Relaxed structures: I4/mmm Pt2Si(101) on P63/mcm Ti5Si3(10-10)

8 cells of Pt2Si(101) on 3 of Ti5Si3(10-10), with [10-1] along [1-210]; the film is strained by +4.2% and −2.8% in the plane and −0.1% along its normal. The learned potential PET-MAD placed the film on the substrate, for up to three pairs of terminations. DFT then relaxed up to 6 Å on each side of the interface, with the rest of the substrate held and the rest of the film rigid, and the same atoms of each slab alone.

The interface (64 Pt, 68 Si and 60 Ti atoms), relaxed in r2SCAN+rVV10:
192
Lattice="0 7.44 0 -15.3106 0 0 0 0 38.4" pbc="T T F"
Si -14.046 2.916 7.252
Si -8.942 2.916 7.252
Si -3.839 2.916 7.252
Si -11.473 4.53 7.253
Si -6.37 4.53 7.253
Si -1.266 4.53 7.253
Ti -11.491 1.917 7.356
Ti -6.388 1.917 7.356
Ti -1.284 1.917 7.356
Ti -14.03 5.529 7.355
Ti -8.926 5.529 7.355
Ti -3.823 5.529 7.355
Ti -14.036 0.944 8.835
Ti -8.932 0.944 8.835
Ti -3.829 0.944 8.835
Ti -11.482 6.496 8.835
Ti -6.378 6.496 8.835
Ti -1.275 6.496 8.835
Ti -12.758 3.721 9.396
Ti -10.207 3.72 9.404
Ti -7.655 3.721 9.396
Ti -5.104 3.72 9.404
Ti -2.551 3.721 9.396
Ti 0 3.72 9.404
Si -11.485 1.449 9.785
Si -6.381 1.449 9.785
Si -1.277 1.449 9.785
Si -14.034 5.991 9.785
Si -8.931 5.991 9.785
Si -3.827 5.991 9.785
Si -14.032 2.254 11.161
Si -8.929 2.254 11.161
Si -3.825 2.254 11.161
Si -11.482 5.185 11.162
Si -6.379 5.185 11.162
Si -1.275 5.185 11.162
Ti -12.758 0 11.552
Ti -10.207 0 11.553
Ti -7.655 0 11.552
Ti -5.104 0 11.553
Ti -2.551 0 11.552
Ti 0 0 11.553
Ti -11.483 2.79 12.069
Ti -6.379 2.79 12.069
Ti -1.276 2.79 12.069
Ti -14.035 4.65 12.069
Ti -8.931 4.65 12.069
Ti -3.828 4.65 12.069
Si -11.466 0.81 13.676
Si -6.379 0.8 13.692
Si -1.293 0.81 13.676
Ti -14.034 1.867 13.692
Ti -8.924 1.874 13.698
Ti -3.834 1.874 13.698
Ti -11.478 5.576 13.688
Ti -6.379 5.564 13.7
Ti -1.281 5.576 13.688
Si -14.034 6.635 13.665
Si -8.923 6.634 13.693
Si -3.835 6.634 13.693
Ti -11.486 2.827 15.229
Ti -6.38 2.833 15.204
Ti -1.273 2.827 15.229
Ti -14.035 4.63 15.221
Ti -8.946 4.647 15.287
Ti -3.813 4.647 15.287
Ti -15.304 0.023 15.788
Ti -12.764 0.024 15.788
Ti -10.21 7.432 15.846
Ti -2.548 7.432 15.847
Ti -7.659 0.004 15.857
Ti -5.099 0.003 15.857
Si -14.035 2.307 16.226
Si -8.883 2.303 16.233
Si -3.876 2.303 16.233
Si -11.492 5.141 16.203
Si -6.38 5.133 16.248
Si -1.268 5.141 16.203
Si -11.536 1.525 17.445
Si -1.222 1.525 17.445
Si -14.034 5.989 17.425
Si -6.379 1.601 17.496
Si -8.976 5.936 17.617
Si -3.781 5.936 17.617
Ti -10.206 3.642 18.099
Ti -2.552 3.641 18.099
Ti -15.289 3.777 18.103
Ti -12.779 3.777 18.104
Ti -7.661 3.783 18.211
Ti -5.097 3.783 18.211
Ti -11.63 6.576 18.266
Ti -6.38 6.626 18.326
Ti -1.127 6.576 18.265
Ti -9.086 0.906 18.36
Ti -3.672 0.906 18.359
Ti -14.034 0.971 18.426
Pt -11.837 1.762 19.793
Pt -0.92 1.763 19.793
Pt -14.033 5.797 19.797
Pt -10.062 5.672 20.014
Pt -2.693 5.674 20.015
Pt -8.32 2.151 20.343
Pt -4.435 2.151 20.343
Si -14.034 3.064 20.479
Pt -6.377 5.724 20.533
Si -10.272 3.289 20.919
Si -6.377 3.349 20.878
Si -2.483 3.291 20.919
Si -12.104 6.86 20.924
Si -0.651 6.861 20.924
Si -8.287 7.062 20.906
Si -4.468 7.063 20.907
Pt -14.033 0.781 21.515
Pt -12.234 4.444 21.512
Pt -0.522 4.446 21.514
Pt -10.227 0.716 21.739
Pt -2.529 0.717 21.74
Pt -6.378 0.855 21.794
Pt -8.365 4.547 21.86
Pt -4.391 4.547 21.861
Pt -14.033 3.201 23.187
Pt -10.29 3.288 23.337
Pt -6.378 3.285 23.346
Pt -2.465 3.288 23.338
Pt -12.163 6.997 23.334
Pt -0.592 6.997 23.334
Pt -8.292 7.026 23.374
Pt -4.463 7.026 23.374
Si -14.033 0.9 24.126
Si -12.19 4.581 24.101
Si -0.565 4.581 24.102
Si -10.232 0.866 24.169
Si -6.378 0.871 24.209
Si -2.523 0.866 24.169
Si -8.313 4.566 24.223
Si -4.442 4.566 24.223
Pt -12.119 2.178 24.988
Pt -8.291 2.178 24.988
Pt -4.464 2.178 24.988
Pt -0.636 2.178 24.988
Pt -14.033 5.898 24.988
Pt -10.205 5.898 24.988
Pt -6.377 5.898 24.988
Pt -2.55 5.898 24.988
Pt -14.033 1.008 26.619
Pt -10.205 1.008 26.619
Pt -6.377 1.008 26.619
Pt -2.55 1.008 26.619
Pt -12.119 4.728 26.619
Pt -8.291 4.728 26.619
Pt -4.464 4.728 26.619
Pt -0.636 4.728 26.619
Si -12.12 2.313 27.415
Si -8.292 2.313 27.415
Si -4.464 2.313 27.415
Si -0.637 2.313 27.415
Si -14.033 6.033 27.415
Si -10.206 6.033 27.415
Si -6.378 6.033 27.415
Si -2.55 6.033 27.415
Pt -14.033 3.605 28.272
Pt -10.206 3.605 28.272
Pt -6.378 3.605 28.272
Pt -2.55 3.605 28.272
Pt -12.12 7.325 28.272
Pt -8.292 7.325 28.272
Pt -4.464 7.325 28.272
Pt -0.637 7.325 28.272
Pt -12.121 2.314 29.826
Pt -8.293 2.314 29.826
Pt -4.465 2.314 29.826
Pt -0.638 2.314 29.826
Pt -14.034 6.034 29.826
Pt -10.207 6.034 29.826
Pt -6.379 6.034 29.826
Pt -2.551 6.034 29.826
Si -14.034 3.46 30.801
Si -10.206 3.46 30.801
Si -6.379 3.46 30.801
Si -2.551 3.46 30.801
Si -12.12 7.18 30.801
Si -8.293 7.18 30.801
Si -4.465 7.18 30.801
Si -0.637 7.18 30.801
Pt -14.034 1.035 31.24
Pt -10.207 1.035 31.24
Pt -6.379 1.035 31.24
Pt -2.551 1.035 31.24
Pt -12.12 4.755 31.24
Pt -8.293 4.755 31.24
Pt -4.465 4.755 31.24
Pt -0.637 4.755 31.24

The strained slab of I4/mmm Pt2Si(101) alone (64 Pt and 32 Si atoms), relaxed in r2SCAN+rVV10:
96
Lattice="0 7.44 0 -15.3106 0 0 0 0 24" pbc="T T F"
Pt -12.119 2.124 6.548
Pt -8.291 2.124 6.548
Pt -4.463 2.124 6.548
Pt -0.636 2.124 6.548
Pt -14.032 5.844 6.548
Pt -10.205 5.844 6.548
Pt -6.377 5.844 6.548
Pt -2.549 5.844 6.548
Si -14.032 3.413 7.028
Si -10.205 3.413 7.028
Si -6.377 3.413 7.028
Si -2.549 3.413 7.028
Si -12.119 7.133 7.028
Si -8.291 7.133 7.028
Si -4.463 7.133 7.028
Si -0.636 7.133 7.028
Pt -14.032 0.858 7.963
Pt -10.204 0.858 7.963
Pt -6.377 0.858 7.963
Pt -2.549 0.858 7.963
Pt -12.118 4.578 7.963
Pt -8.291 4.578 7.963
Pt -4.463 4.578 7.963
Pt -0.635 4.578 7.963
Pt -14.032 3.295 9.539
Pt -10.204 3.295 9.539
Pt -6.377 3.295 9.539
Pt -2.549 3.295 9.539
Pt -12.118 7.015 9.539
Pt -8.291 7.015 9.539
Pt -4.463 7.015 9.539
Pt -0.635 7.015 9.539
Si -14.032 0.852 10.377
Si -10.204 0.852 10.377
Si -6.377 0.852 10.377
Si -2.549 0.852 10.377
Si -12.118 4.572 10.377
Si -8.291 4.572 10.377
Si -4.463 4.572 10.377
Si -0.635 4.572 10.377
Pt -12.118 2.147 11.185
Pt -8.291 2.147 11.185
Pt -4.463 2.147 11.185
Pt -0.635 2.147 11.185
Pt -14.032 5.867 11.185
Pt -10.205 5.867 11.185
Pt -6.377 5.867 11.185
Pt -2.549 5.867 11.185
Pt -14.032 0.976 12.816
Pt -10.205 0.976 12.816
Pt -6.377 0.976 12.816
Pt -2.549 0.976 12.816
Pt -12.118 4.696 12.816
Pt -8.291 4.696 12.816
Pt -4.463 4.696 12.816
Pt -0.635 4.696 12.816
Si -12.119 2.282 13.612
Si -8.291 2.282 13.612
Si -4.464 2.282 13.612
Si -0.636 2.282 13.612
Si -14.033 6.002 13.612
Si -10.205 6.002 13.612
Si -6.378 6.002 13.612
Si -2.55 6.002 13.612
Pt -14.033 3.574 14.469
Pt -10.205 3.574 14.469
Pt -6.378 3.574 14.469
Pt -2.55 3.574 14.469
Pt -12.119 7.294 14.469
Pt -8.291 7.294 14.469
Pt -4.464 7.294 14.469
Pt -0.636 7.294 14.469
Pt -12.12 2.283 16.023
Pt -8.292 2.283 16.023
Pt -4.465 2.283 16.023
Pt -0.637 2.283 16.023
Pt -14.034 6.003 16.023
Pt -10.206 6.003 16.023
Pt -6.379 6.003 16.023
Pt -2.551 6.003 16.023
Si -14.034 3.429 16.998
Si -10.206 3.429 16.998
Si -6.378 3.429 16.998
Si -2.551 3.429 16.998
Si -12.12 7.149 16.998
Si -8.292 7.149 16.998
Si -4.464 7.149 16.998
Si -0.637 7.149 16.998
Pt -14.034 1.004 17.437
Pt -10.206 1.004 17.437
Pt -6.378 1.004 17.437
Pt -2.551 1.004 17.437
Pt -12.12 4.724 17.437
Pt -8.292 4.724 17.437
Pt -4.465 4.724 17.437
Pt -0.637 4.724 17.437

The interface (64 Pt, 68 Si and 60 Ti atoms), relaxed in r2SCAN+rVV10:
192
Lattice="0 7.44 0 -15.3106 0 0 0 0 38.4" pbc="T T F"
Ti -14.034 1.011 7.329
Ti -8.931 1.011 7.329
Ti -3.827 1.011 7.329
Ti -11.485 6.434 7.329
Ti -6.381 6.434 7.329
Ti -1.277 6.434 7.329
Ti -15.308 3.72 7.757
Ti -12.762 3.722 7.754
Ti -10.205 3.72 7.757
Ti -7.658 3.722 7.754
Ti -5.101 3.72 7.757
Ti -2.555 3.722 7.754
Si -11.482 1.453 7.973
Si -6.378 1.453 7.973
Si -1.275 1.453 7.973
Si -14.035 5.988 7.977
Si -8.932 5.988 7.977
Si -3.828 5.988 7.977
Si -14.032 2.285 9.519
Si -8.929 2.285 9.519
Si -3.825 2.285 9.519
Si -11.482 5.155 9.518
Si -6.378 5.155 9.518
Si -1.275 5.155 9.518
Ti -12.758 0 9.815
Ti -10.207 0.001 9.816
Ti -7.655 0 9.815
Ti -5.104 0.001 9.816
Ti -2.551 0 9.815
Ti 0 0.001 9.816
Ti -11.483 2.781 10.4
Ti -6.379 2.781 10.4
Ti -1.276 2.781 10.4
Ti -14.035 4.658 10.4
Ti -8.931 4.658 10.4
Ti -3.828 4.658 10.4
Si -11.483 0.802 11.987
Si -6.379 0.802 11.987
Si -1.276 0.802 11.987
Ti -14.035 1.86 11.987
Ti -8.931 1.86 11.987
Ti -3.828 1.86 11.987
Ti -11.483 5.58 11.987
Ti -6.379 5.58 11.987
Ti -1.276 5.58 11.987
Si -14.035 6.638 11.987
Si -8.931 6.638 11.987
Si -3.828 6.638 11.987
Ti -11.475 2.811 13.556
Ti -6.368 2.766 13.615
Ti -1.272 2.791 13.586
Ti -14.034 4.643 13.56
Ti -8.924 4.644 13.573
Ti -3.825 4.619 13.577
Ti -0.005 0.003 14.113
Ti -12.758 7.436 14.099
Ti -10.2 7.435 14.122
Ti -7.65 7.425 14.122
Ti -5.102 7.426 14.138
Ti -2.553 7.426 14.132
Si -3.815 2.234 14.549
Si -14.014 2.28 14.481
Si -8.918 2.268 14.486
Si -6.369 5.149 14.51
Si -11.475 5.184 14.517
Si -1.283 5.172 14.519
Si -11.511 1.478 15.83
Si -14.028 5.974 15.845
Si -6.375 1.421 15.932
Si -1.292 1.456 15.881
Si -8.937 5.949 15.892
Si -3.816 5.932 15.867
Ti -15.299 3.71 16.298
Ti -12.759 3.736 16.302
Ti -10.191 3.692 16.267
Ti -7.638 3.697 16.346
Ti -5.121 3.696 16.33
Ti -2.535 3.7 16.323
Ti -14.048 0.946 16.688
Ti -8.958 0.909 16.714
Ti -6.397 6.446 16.782
Ti -1.239 6.535 16.814
Ti -11.491 6.563 16.803
Ti -3.832 0.822 16.902
Ti -11.58 1.914 18.305
Si -9.05 2.814 18.341
Si -3.783 2.808 18.313
Ti -14.037 5.49 18.31
Ti -1.233 1.82 18.398
Si -14.065 2.796 18.415
Si -11.248 4.62 18.354
Si -1.342 4.604 18.401
Ti -3.797 5.472 18.381
Ti -6.418 1.843 18.493
Si -6.331 4.528 18.524
Ti -8.841 5.598 18.468
Pt -9.701 0.452 19.248
Pt -13.833 0.427 19.29
Pt -5.726 6.924 19.35
Pt -2.256 7.191 19.567
Pt -12.562 3.832 20.12
Pt -0.16 3.676 20.239
Pt -4.602 3.519 20.312
Pt -7.886 3.551 20.273
Si -4.199 0.874 20.628
Si -10.217 4.465 20.61
Si -2.417 4.513 20.749
Si -11.898 0.656 20.77
Si -0.338 0.829 20.878
Si -8.192 1.044 20.922
Si -13.85 5.835 20.865
Si -6.542 5.451 21.063
Pt -8.764 6.189 21.42
Pt -2.302 2.097 21.503
Pt -10.219 2.244 21.546
Pt -4.203 5.967 21.602
Pt -6.177 1.863 21.672
Pt -13.784 2.068 21.736
Pt -11.724 5.973 21.802
Pt -0.675 6.017 21.75
Pt -4.221 0.843 23.246
Pt -13.862 4.607 23.219
Pt -6.174 4.57 23.236
Pt -8.149 0.833 23.319
Pt -11.901 0.871 23.328
Pt -0.466 0.885 23.332
Pt -9.983 4.526 23.309
Pt -2.414 4.515 23.253
Si -8.093 5.835 24.03
Si -6.18 2.116 24.093
Si -2.377 2.148 24.074
Si -13.838 2.156 24.112
Si -10.013 2.155 24.088
Si -4.27 5.846 24.09
Si -0.465 5.806 24.143
Si -11.928 5.805 24.173
Pt -11.927 3.41 24.922
Pt -8.1 3.41 24.922
Pt -4.272 3.41 24.922
Pt -0.444 3.41 24.922
Pt -13.841 7.131 24.922
Pt -10.014 7.131 24.922
Pt -6.186 7.131 24.922
Pt -2.358 7.131 24.922
Pt -13.841 2.24 26.553
Pt -10.014 2.24 26.553
Pt -6.186 2.24 26.553
Pt -2.358 2.24 26.553
Pt -11.927 5.96 26.553
Pt -8.1 5.96 26.553
Pt -4.272 5.96 26.553
Pt -0.444 5.96 26.553
Si -11.928 3.546 27.349
Si -8.1 3.546 27.349
Si -4.273 3.546 27.349
Si -0.445 3.546 27.349
Si -13.842 7.266 27.349
Si -10.014 7.266 27.349
Si -6.187 7.266 27.349
Si -2.359 7.266 27.349
Pt -11.928 1.118 28.206
Pt -8.1 1.118 28.206
Pt -4.273 1.118 28.206
Pt -0.445 1.118 28.206
Pt -13.842 4.838 28.206
Pt -10.014 4.838 28.206
Pt -6.187 4.838 28.206
Pt -2.359 4.838 28.206
Pt -11.929 3.547 29.76
Pt -8.101 3.547 29.76
Pt -4.274 3.547 29.76
Pt -0.446 3.547 29.76
Pt -13.843 7.267 29.76
Pt -10.015 7.267 29.76
Pt -6.188 7.267 29.76
Pt -2.36 7.267 29.76
Si -11.929 0.973 30.735
Si -8.101 0.973 30.735
Si -4.273 0.973 30.735
Si -0.446 0.973 30.735
Si -13.843 4.693 30.735
Si -10.015 4.693 30.735
Si -6.187 4.693 30.735
Si -2.36 4.693 30.735
Pt -13.843 2.268 31.174
Pt -10.015 2.268 31.174
Pt -6.187 2.268 31.174
Pt -2.36 2.268 31.174
Pt -11.929 5.987 31.174
Pt -8.101 5.987 31.174
Pt -4.274 5.987 31.174
Pt -0.446 5.987 31.174

The interface (64 Pt, 68 Si and 60 Ti atoms), relaxed in r2SCAN+rVV10:
192
Lattice="0 7.44 0 -15.3106 0 0 0 0 38.4" pbc="T T F"
Si -14.034 2.251 7.131
Si -8.931 2.251 7.131
Si -3.827 2.251 7.131
Si -11.484 5.204 7.129
Si -6.381 5.204 7.129
Si -1.277 5.204 7.129
Ti -12.76 0.009 7.501
Ti -10.207 0.006 7.499
Ti -7.657 0.009 7.501
Ti -5.103 0.006 7.499
Ti -2.553 0.009 7.501
Ti 0 0.006 7.499
Ti -11.477 2.777 7.988
Ti -6.374 2.777 7.988
Ti -1.27 2.777 7.988
Ti -14.032 4.681 7.972
Ti -8.929 4.681 7.972
Ti -3.825 4.681 7.972
Si -11.481 0.818 9.633
Si -6.377 0.818 9.633
Si -1.274 0.818 9.633
Si -14.036 6.625 9.631
Si -8.933 6.625 9.631
Si -3.829 6.625 9.631
Ti -14.033 1.898 9.668
Ti -8.93 1.898 9.668
Ti -3.826 1.898 9.668
Ti -11.485 5.544 9.668
Ti -6.382 5.544 9.668
Ti -1.278 5.544 9.668
Ti -11.484 2.793 11.248
Ti -6.38 2.793 11.248
Ti -1.277 2.793 11.248
Ti -14.037 4.647 11.245
Ti -8.933 4.647 11.245
Ti -3.83 4.647 11.245
Ti -12.759 0.001 11.774
Ti -10.206 0 11.776
Ti -7.655 0.001 11.774
Ti -5.103 0 11.776
Ti -2.552 0.001 11.774
Ti 0.001 0 11.776
Si -14.035 2.261 12.156
Si -8.931 2.261 12.156
Si -3.828 2.261 12.156
Si -11.483 5.179 12.156
Si -6.379 5.179 12.156
Si -1.276 5.179 12.156
Si -11.483 1.459 13.546
Si -6.379 1.459 13.546
Si -1.276 1.459 13.546
Si -14.035 5.981 13.546
Si -8.931 5.981 13.546
Si -3.828 5.981 13.546
Ti -12.761 3.729 13.921
Ti -10.211 3.72 13.941
Ti -7.652 3.719 13.943
Ti -5.101 3.728 13.923
Ti -2.547 3.738 13.966
Ti -0.006 3.739 13.965
Ti -14.027 0.948 14.414
Ti -8.931 0.922 14.413
Ti -3.837 0.946 14.416
Ti -11.489 6.509 14.535
Ti -6.374 6.508 14.533
Ti -1.277 6.526 14.539
Ti -1.276 1.919 15.946
Ti -11.44 1.814 16.04
Ti -6.427 1.816 16.045
Si -8.934 2.853 16.047
Si -13.935 2.911 16.094
Si -3.928 2.908 16.098
Si -11.528 4.453 16.116
Si -6.334 4.454 16.116
Ti -14.047 5.514 16.063
Ti -8.932 5.486 16.091
Ti -3.815 5.513 16.062
Si -1.277 4.509 16.197
Ti -14.037 0.754 17.326
Ti -3.797 0.752 17.333
Ti -8.936 0.702 17.378
Ti -11.456 6.389 17.727
Ti -6.414 6.392 17.724
Si -1.26 1.033 18.144
Ti -10.201 3.588 18.185
Ti -7.665 3.592 18.179
Ti -2.544 3.367 18.286
Ti -0.007 3.372 18.282
Ti -1.282 6.016 18.272
Si -11.22 1.347 18.542
Ti -12.73 3.546 18.463
Ti -5.139 3.543 18.468
Si -13.934 5.965 18.498
Si -3.939 5.959 18.495
Si -6.669 1.348 18.56
Si -8.936 5.842 18.599
Pt -13.161 0.768 19.721
Pt -4.712 0.761 19.705
Pt -8.941 1.531 19.94
Pt -10.775 5.148 20.226
Pt -7.112 5.144 20.229
Pt -1.292 1.398 20.39
Pt -14.75 4.886 20.379
Pt -3.137 4.886 20.382
Si -10.883 2.653 20.881
Si -7.009 2.657 20.889
Si -14.492 2.44 20.973
Si -3.401 2.442 20.969
Si -12.751 6.22 21.009
Si -5.137 6.221 21.003
Si -1.288 6.267 21.075
Si -8.944 6.531 21.062
Pt -10.912 0.252 21.749
Pt -6.973 0.252 21.746
Pt -12.697 3.861 21.835
Pt -5.191 3.861 21.837
Pt -14.691 0.031 21.884
Pt -3.2 0.03 21.883
Pt -1.288 3.709 21.928
Pt -8.947 3.842 21.852
Pt -14.633 2.555 23.435
Pt -10.855 2.586 23.434
Pt -7.035 2.586 23.435
Pt -3.256 2.554 23.433
Pt -12.743 6.336 23.474
Pt -8.945 6.337 23.452
Pt -5.147 6.336 23.472
Pt -1.29 6.259 23.494
Si -14.69 0.162 24.306
Si -10.848 0.196 24.261
Si -7.042 0.196 24.26
Si -3.201 0.161 24.306
Si -1.29 3.844 24.304
Si -12.763 3.882 24.3
Si -8.945 3.875 24.29
Si -5.126 3.881 24.3
Pt -12.773 1.466 25.105
Pt -8.945 1.466 25.105
Pt -5.117 1.466 25.105
Pt -1.29 1.466 25.105
Pt -14.687 5.186 25.105
Pt -10.859 5.186 25.105
Pt -7.031 5.186 25.105
Pt -3.204 5.186 25.105
Pt -14.687 0.296 26.736
Pt -10.859 0.296 26.736
Pt -7.031 0.296 26.736
Pt -3.204 0.296 26.736
Pt -12.773 4.016 26.736
Pt -8.945 4.016 26.736
Pt -5.117 4.016 26.736
Pt -1.29 4.016 26.736
Si -12.773 1.601 27.533
Si -8.946 1.601 27.533
Si -5.118 1.601 27.533
Si -1.29 1.601 27.533
Si -14.687 5.321 27.533
Si -10.859 5.321 27.533
Si -7.032 5.321 27.533
Si -3.204 5.321 27.533
Pt -14.687 2.893 28.39
Pt -10.859 2.893 28.39
Pt -7.032 2.893 28.39
Pt -3.204 2.893 28.39
Pt -12.773 6.613 28.39
Pt -8.946 6.613 28.39
Pt -5.118 6.613 28.39
Pt -1.29 6.613 28.39
Pt -12.774 1.602 29.944
Pt -8.947 1.602 29.944
Pt -5.119 1.602 29.944
Pt -1.291 1.602 29.944
Pt -14.688 5.322 29.944
Pt -10.861 5.322 29.944
Pt -7.033 5.322 29.944
Pt -3.205 5.322 29.944
Si -14.688 2.748 30.919
Si -10.86 2.748 30.919
Si -7.032 2.748 30.919
Si -3.205 2.748 30.919
Si -12.774 6.468 30.919
Si -8.946 6.468 30.919
Si -5.119 6.468 30.919
Si -1.291 6.468 30.919
Pt -14.688 0.323 31.358
Pt -10.86 0.323 31.358
Pt -7.033 0.323 31.358
Pt -3.205 0.323 31.358
Pt -12.774 4.043 31.358
Pt -8.947 4.043 31.358
Pt -5.119 4.043 31.358
Pt -1.291 4.043 31.358
